Relaxed surfaces of Cs2La3Si4Ga5 (C2/m)

Miller indices refer to the conventional cell with roughly a = 7.3 Å, b = 12.7 Å, c = 19.4 Å, beta = 97.2°. A slab's termination, or an adsorbate's site, needn't be the most stable one. Unless it was free, the lattice is the bulk crystal's, which may come from another functional.

A (001) slab (4 Cs, 10 Ga, 6 La and 8 Si atoms), relaxed in r2SCAN+rVV10:
28
Lattice="7.1917 0 0 -3.5958 6.2335 0 0 0 31.2352" pbc="T T F"
Cs 3.589 2.101 8.257
Cs -0.007 4.133 8.257
Si 4.796 0 11.025
Si 1.2 2.079 11.075
Si -2.396 4.155 11.075
Ga 2.397 0 11.174
Ga 5.993 2.072 11.229
Ga 2.397 4.162 11.229
La 0.015 0 13.382
La 3.588 2.052 13.378
La -0.007 4.182 13.378
Si 2.418 0 15.545
Ga 5.987 2.067 15.501
Ga 2.391 4.167 15.501
Si 4.774 0 15.69
Ga 1.205 2.067 15.734
Ga -2.391 4.167 15.734
La 7.176 0 17.853
La 3.603 2.052 17.857
La 0.007 4.182 17.857
Ga 1.199 2.072 20.007
Ga -2.397 4.162 20.007
Ga 4.794 0 20.061
Si 2.396 0 20.21
Si -1.2 2.079 20.16
Si 2.396 4.155 20.16
Cs 3.603 2.101 22.978
Cs 0.007 4.133 22.978
